Relaxed structures from a DFT study of W on Hf's site next to interstitial H in HfO2 (P21/c)

They can include metastable forms and reference structures, such as a clean host or a free molecule. Learned potentials proposed many of the starting structures, and made any amorphous part.

A periodic cell (HHf47O96W, charge +1, net moment 2 μB), relaxed in r2SCAN:
145
Lattice="-4.2421 10.3633 -5.2226 4.2421 10.3633 5.2226 11.0983 -5.1817 -5.2226" pbc="T T T"
W 7.67 7.609 -8.859
O 6.138 6.457 -7.936
O 6.678 3.949 -7.731
O 6.693 9.097 -7.741
O 8.438 6.916 -7.083
O 8.49 1.734 -7.032
O 3.358 6.919 -7.006
Hf 5.091 2.806 -6.75
Hf -0.026 7.982 -6.756
Hf 5.079 7.989 -6.74
Hf 7.31 0.22 -6.308
Hf 2.195 5.392 -6.313
Hf 7.283 5.397 -6.285
Hf 2.215 10.588 -6.331
Hf 7.31 10.587 -6.304
O 9.04 -0.858 -6.033
O 3.926 4.319 -6.037
O 9.027 4.334 -6.04
O -1.179 9.517 -6.012
O 3.929 9.519 -6.041
O 9.03 9.49 -6.045
O 10.91 -3.809 -5.276
O 5.737 1.34 -5.336
O 10.846 1.345 -5.334
O 0.626 6.511 -5.336
O 5.723 6.518 -5.321
O 10.84 6.529 -5.347
O 0.612 11.68 -5.33
O 5.736 11.705 -5.328
O 10.851 11.708 -5.334
O 6.235 3.85 -5.113
O 1.16 9.003 -5.119
O 6.229 9.032 -5.118
O 8.052 0.871 -4.415
O 2.932 6.013 -4.4
O 8.056 6.07 -4.426
O 2.919 11.217 -4.405
O 8.051 11.229 -4.415
O -2.244 11.11 -4.273
Hf 9.771 -0.22 -4.136
Hf 4.66 4.955 -4.125
Hf 9.772 4.974 -4.138
Hf -0.296 10.101 -4.136
Hf 4.657 10.15 -4.131
Hf 9.77 10.144 -4.135
Hf 9.754 15.337 -4.131
H -2.608 10.357 -3.767
Hf 6.879 2.377 -3.701
Hf 11.981 2.378 -3.701
Hf 1.788 7.52 -3.693
Hf 6.868 7.565 -3.693
Hf 11.991 7.567 -3.695
Hf 1.771 12.747 -3.697
Hf 6.87 12.738 -3.698
Hf 11.988 12.726 -3.703
O -1.689 13.783 -3.463
O 8.589 -1.715 -3.409
O 3.483 3.436 -3.417
O 8.6 3.465 -3.426
O 3.498 8.621 -3.432
O 8.595 8.643 -3.421
O -1.641 8.698 -3.421
O 3.484 13.82 -3.423
O 8.603 13.815 -3.429
O 10.416 1.246 -2.717
O 5.305 1.261 -2.722
O 0.184 6.441 -2.723
O 5.301 6.435 -2.718
O 10.423 6.443 -2.725
O 0.191 11.602 -2.73
O 5.297 11.622 -2.718
O 10.42 11.625 -2.728
O 5.299 16.804 -2.726
O 5.79 -1.25 -2.501
O 0.683 3.925 -2.495
O 5.795 3.925 -2.5
O 10.914 3.93 -2.503
O 0.707 9.095 -2.512
O 5.797 9.112 -2.497
O 10.91 9.113 -2.5
O 0.635 14.278 -2.509
O 5.796 14.29 -2.5
O 7.618 1.736 -1.801
O 12.721 1.738 -1.792
O 2.502 6.908 -1.793
O 7.613 6.908 -1.8
O 12.736 6.917 -1.791
O 2.49 12.105 -1.792
O 7.612 12.092 -1.796
O 2.491 17.276 -1.798
O 2.487 1.725 -1.745
Hf -0.882 2.816 -1.51
Hf 4.221 2.807 -1.519
Hf 9.344 2.816 -1.524
Hf -0.894 7.997 -1.522
Hf 4.228 7.985 -1.521
Hf 9.334 7.994 -1.522
Hf -0.902 13.164 -1.535
Hf 4.223 13.172 -1.518
Hf 1.312 0.19 -1.134
Hf 1.321 5.397 -1.082
Hf 6.439 5.396 -1.088
Hf 11.553 5.408 -1.092
Hf 1.33 10.588 -1.081
Hf 6.436 10.581 -1.081
Hf 1.317 15.76 -1.091
O 3.056 4.331 -0.822
O 8.165 4.319 -0.812
O 13.299 4.343 -0.818
O 3.05 9.506 -0.82
O 8.159 9.503 -0.807
O 3.043 14.685 -0.816
O 4.861 6.506 -0.107
O 9.981 6.521 -0.114
O 4.861 11.699 -0.103
O 5.356 3.835 0.111
O 0.262 3.86 0.121
O 10.482 3.851 0.11
O 0.242 9.036 0.103
O 5.355 9.022 0.112
O 10.474 9.034 0.111
O 0.244 14.216 0.108
O 5.358 14.204 0.116
O 0.265 19.414 0.118
O 2.055 6.044 0.82
O 7.177 6.042 0.812
O 12.287 6.052 0.816
O 2.055 11.226 0.813
O 7.165 11.222 0.831
O 2.068 16.419 0.806
Hf 3.766 4.958 1.078
Hf 8.906 4.968 1.084
Hf 3.78 10.145 1.079
Hf 8.897 10.15 1.09
Hf 3.787 15.33 1.086
Hf 6.001 7.543 1.517
Hf 11.112 7.566 1.525
Hf 5.997 12.74 1.534
O 2.616 8.63 1.793
O 7.721 8.636 1.802
O 2.618 13.821 1.805
O 4.426 6.432 2.498
O 4.423 11.61 2.515
O 4.926 9.108 2.72
Hf 3.343 7.986 3.696

A periodic cell (HHf47O96W, net moment 1 μB), relaxed in r2SCAN:
145
Lattice="-4.2421 10.3633 -5.2226 4.2421 10.3633 5.2226 11.0983 -5.1817 -5.2226" pbc="T T T"
W 7.79 7.569 -8.984
O 6.184 6.445 -7.972
O 6.669 3.922 -7.728
O 6.718 9.078 -7.747
O 8.461 6.952 -7.127
O 8.471 1.738 -7.008
O 3.379 6.902 -7.024
Hf 5.113 7.983 -6.766
Hf 5.095 2.808 -6.749
Hf -0.018 7.994 -6.734
Hf 7.317 5.41 -6.353
Hf 7.302 0.22 -6.307
Hf 2.197 5.399 -6.309
Hf 2.199 10.578 -6.309
Hf 7.319 10.573 -6.316
O 9.051 4.345 -6.072
O 9.024 -0.852 -6.037
O 3.918 4.312 -6.035
O -1.194 9.502 -6.012
O 3.929 9.501 -6.044
O 9.034 9.488 -6.026
O 5.744 6.511 -5.354
O 10.854 -3.814 -5.291
O 5.727 1.34 -5.335
O 10.85 1.345 -5.327
O 0.623 6.512 -5.33
O 10.849 6.525 -5.343
O 0.61 11.693 -5.326
O 5.742 11.698 -5.336
O 10.854 11.69 -5.338
O 6.242 3.856 -5.122
O 1.124 9.023 -5.107
O 6.235 9.027 -5.123
O 8.073 6.082 -4.469
O 8.038 0.871 -4.412
O 2.94 6.048 -4.413
O 2.936 11.228 -4.413
O 8.052 11.227 -4.417
O -2.288 11.037 -4.251
Hf 9.76 -0.218 -4.118
Hf 4.662 4.964 -4.142
Hf 9.773 4.972 -4.146
Hf -0.465 10.13 -4.108
Hf 4.661 10.144 -4.143
Hf 9.774 10.144 -4.133
Hf 9.777 15.331 -4.13
Hf 6.875 2.38 -3.705
Hf 11.988 2.379 -3.695
Hf 1.763 7.553 -3.698
Hf 6.877 7.555 -3.711
Hf 11.991 7.558 -3.696
Hf 1.758 12.733 -3.703
Hf 6.876 12.734 -3.702
Hf 11.993 12.729 -3.702
O 8.589 -1.721 -3.416
O 3.483 3.458 -3.421
O 8.598 3.468 -3.432
O -1.583 8.55 -3.443
O 3.484 8.639 -3.424
O 8.593 8.643 -3.418
O 3.478 13.822 -3.42
O 8.597 13.819 -3.426
O -1.667 13.856 -3.415
O 10.417 1.246 -2.716
O 5.312 1.257 -2.724
O 0.197 6.423 -2.714
O 5.307 6.439 -2.734
O 10.419 6.435 -2.729
O 0.18 11.623 -2.724
O 5.299 11.618 -2.724
O 10.414 11.617 -2.725
O 5.3 16.802 -2.719
O 5.794 -1.257 -2.493
O 0.69 3.914 -2.474
O 5.798 3.928 -2.503
O 10.91 3.923 -2.496
O 0.685 9.109 -2.491
O 5.798 9.106 -2.504
O 10.907 9.105 -2.498
O 0.658 14.289 -2.504
O 5.793 14.288 -2.496
O 2.557 1.662 -1.835
O 7.615 1.731 -1.8
O 12.731 1.727 -1.798
O 2.503 6.911 -1.799
O 7.624 6.891 -1.821
O 12.725 6.916 -1.789
O 2.495 12.093 -1.799
O 7.616 12.084 -1.807
O 2.5 17.275 -1.789
Hf -0.896 2.82 -1.507
Hf 4.231 2.806 -1.527
Hf 9.337 2.809 -1.522
Hf -0.892 7.979 -1.52
Hf 4.223 7.995 -1.524
Hf 9.335 7.989 -1.524
Hf -0.887 13.177 -1.53
Hf 4.223 13.17 -1.522
Hf 1.325 5.404 -1.08
Hf 6.44 5.4 -1.091
Hf 11.553 5.399 -1.086
Hf 1.328 10.581 -1.084
Hf 6.439 10.58 -1.09
Hf 1.327 15.76 -1.086
Hf 1.335 0.224 -1.049
O 3.057 4.324 -0.817
O 8.161 4.316 -0.808
O 13.285 4.335 -0.819
O 3.053 9.504 -0.807
O 8.155 9.487 -0.806
O 3.05 14.678 -0.812
O 4.869 6.518 -0.117
O 9.978 6.518 -0.112
O 4.864 11.697 -0.104
H 1.748 2.518 0.033
O 5.365 3.845 0.112
O 10.472 3.848 0.114
O 0.196 3.896 0.149
O 0.245 9.036 0.118
O 5.359 9.03 0.119
O 10.469 9.03 0.116
O 0.25 14.207 0.112
O 5.36 14.206 0.121
O 0.231 19.376 0.111
O 12.286 6.041 0.816
O 2.072 6.063 0.806
O 7.18 6.056 0.81
O 2.062 11.226 0.819
O 7.183 11.233 0.795
O 2.054 16.382 0.821
Hf 3.788 4.978 1.078
Hf 8.899 4.964 1.09
Hf 8.9 10.148 1.092
Hf 3.792 10.152 1.101
Hf 3.79 15.322 1.094
Hf 6.007 7.562 1.53
Hf 11.114 7.553 1.527
Hf 6.007 12.727 1.532
O 2.619 8.638 1.801
O 7.723 8.646 1.814
O 2.621 13.812 1.806
O 4.437 6.444 2.497
O 4.432 11.626 2.526
O 4.933 9.122 2.742
Hf 3.356 7.993 3.702

A periodic cell (HHf47O96W, charge -1, net moment 2 μB), relaxed in r2SCAN:
145
Lattice="-4.2421 10.3633 -5.2226 4.2421 10.3633 5.2226 11.0983 -5.1817 -5.2226" pbc="T T T"
W 7.912 7.636 -9.116
O 5.991 6.343 -7.821
O 6.683 9.101 -7.759
O 6.701 3.896 -7.727
O 8.487 6.89 -7.149
O 8.483 1.719 -7.016
O 3.327 6.944 -6.992
Hf 5.1 2.819 -6.753
Hf 5.12 7.963 -6.772
Hf -0.017 7.993 -6.736
Hf 7.304 5.433 -6.359
Hf 7.303 0.218 -6.31
Hf 2.196 5.403 -6.308
Hf 2.205 10.581 -6.312
Hf 7.308 10.563 -6.329
O 9.04 4.321 -6.056
O 9.002 -0.874 -6.034
O 3.918 4.323 -6.036
O -1.198 9.484 -6.019
O 3.927 9.513 -6.045
O 9.013 9.468 -6.002
O 10.771 -3.87 -5.304
O 5.73 1.339 -5.341
O 10.852 1.343 -5.333
O 0.62 6.514 -5.328
O 5.739 6.528 -5.288
O 10.858 6.513 -5.339
O 0.616 11.698 -5.332
O 5.743 11.696 -5.345
O 10.851 11.687 -5.338
O 6.231 3.855 -5.117
O 1.128 9.024 -5.11
O 6.237 9.028 -5.125
O 8.078 6.09 -4.467
O 8.039 0.87 -4.411
O 2.93 6.038 -4.399
O 2.937 11.231 -4.412
O 8.05 11.228 -4.419
O -2.236 11.073 -4.328
Hf 9.769 4.969 -4.152
Hf 4.66 10.145 -4.154
Hf 9.758 -0.233 -4.121
Hf 4.665 4.97 -4.136
Hf -0.457 10.127 -4.123
Hf 9.768 10.141 -4.131
Hf 9.791 15.357 -4.104
Hf 6.874 2.381 -3.709
Hf 11.989 2.371 -3.701
Hf 1.764 7.554 -3.699
Hf 6.871 7.554 -3.702
Hf 11.986 7.553 -3.696
Hf 1.756 12.738 -3.697
Hf 6.887 12.737 -3.705
Hf 11.99 12.732 -3.704
O 8.574 -1.727 -3.419
O 3.487 3.455 -3.43
O 8.591 3.473 -3.427
O -1.588 8.565 -3.439
O 3.488 8.638 -3.429
O 8.589 8.645 -3.409
O 3.486 13.817 -3.422
O 8.603 13.815 -3.42
O -1.598 13.929 -3.347
O 5.32 1.261 -2.733
O 10.412 1.259 -2.729
O 0.201 6.419 -2.718
O 5.3 6.436 -2.71
O 10.412 6.435 -2.731
O 0.19 11.62 -2.729
O 5.306 11.619 -2.73
O 10.415 11.613 -2.725
O 5.286 16.798 -2.723
O 5.784 -1.248 -2.496
O 0.7 3.908 -2.489
O 5.798 3.927 -2.5
O 10.908 3.923 -2.499
O 0.688 9.106 -2.491
O 5.796 9.106 -2.505
O 10.905 9.101 -2.496
O 0.706 14.285 -2.484
O 5.798 14.291 -2.499
O 2.592 1.623 -1.891
O 7.615 1.736 -1.802
O 12.736 1.709 -1.809
O 2.499 6.929 -1.797
O 7.622 6.889 -1.815
O 12.716 6.908 -1.793
O 2.506 12.085 -1.799
O 7.619 12.088 -1.808
O 2.504 17.27 -1.792
Hf -0.897 2.804 -1.506
Hf 4.225 2.808 -1.533
Hf 9.339 2.809 -1.527
Hf -0.896 7.983 -1.519
Hf 4.224 7.999 -1.524
Hf 9.336 7.985 -1.523
Hf -0.908 13.17 -1.527
Hf 4.229 13.17 -1.526
Hf 1.33 5.403 -1.093
Hf 6.438 5.399 -1.085
Hf 11.554 5.393 -1.08
Hf 1.328 10.581 -1.086
Hf 6.443 10.583 -1.098
Hf 1.33 15.756 -1.083
Hf 1.332 0.243 -1.049
O 8.159 4.317 -0.81
O 13.26 4.309 -0.81
O 3.094 4.366 -0.844
O 3.054 9.506 -0.804
O 8.154 9.486 -0.811
O 3.056 14.675 -0.808
H 1.882 2.604 -0.085
O 4.881 6.54 -0.11
O 9.967 6.515 -0.114
O 4.867 11.697 -0.109
O 5.372 3.849 0.118
O 10.465 3.842 0.112
O 0.178 3.901 0.087
O 0.251 9.034 0.117
O 5.363 9.04 0.119
O 10.462 9.028 0.117
O 0.242 14.205 0.118
O 5.363 14.206 0.112
O 0.238 19.374 0.111
O 12.257 6.026 0.83
O 2.074 6.059 0.795
O 7.177 6.052 0.815
O 2.069 11.23 0.818
O 7.19 11.236 0.772
O 2.06 16.381 0.82
Hf 3.814 4.998 1.086
Hf 8.899 4.964 1.089
Hf 3.792 10.151 1.102
Hf 8.901 10.152 1.088
Hf 3.792 15.316 1.095
Hf 6.008 7.57 1.534
Hf 11.108 7.55 1.532
Hf 6.013 12.725 1.52
O 2.618 8.639 1.802
O 7.723 8.648 1.808
O 2.617 13.811 1.809
O 4.442 6.448 2.503
O 4.437 11.632 2.52
O 4.927 9.124 2.74
Hf 3.35 8.001 3.712
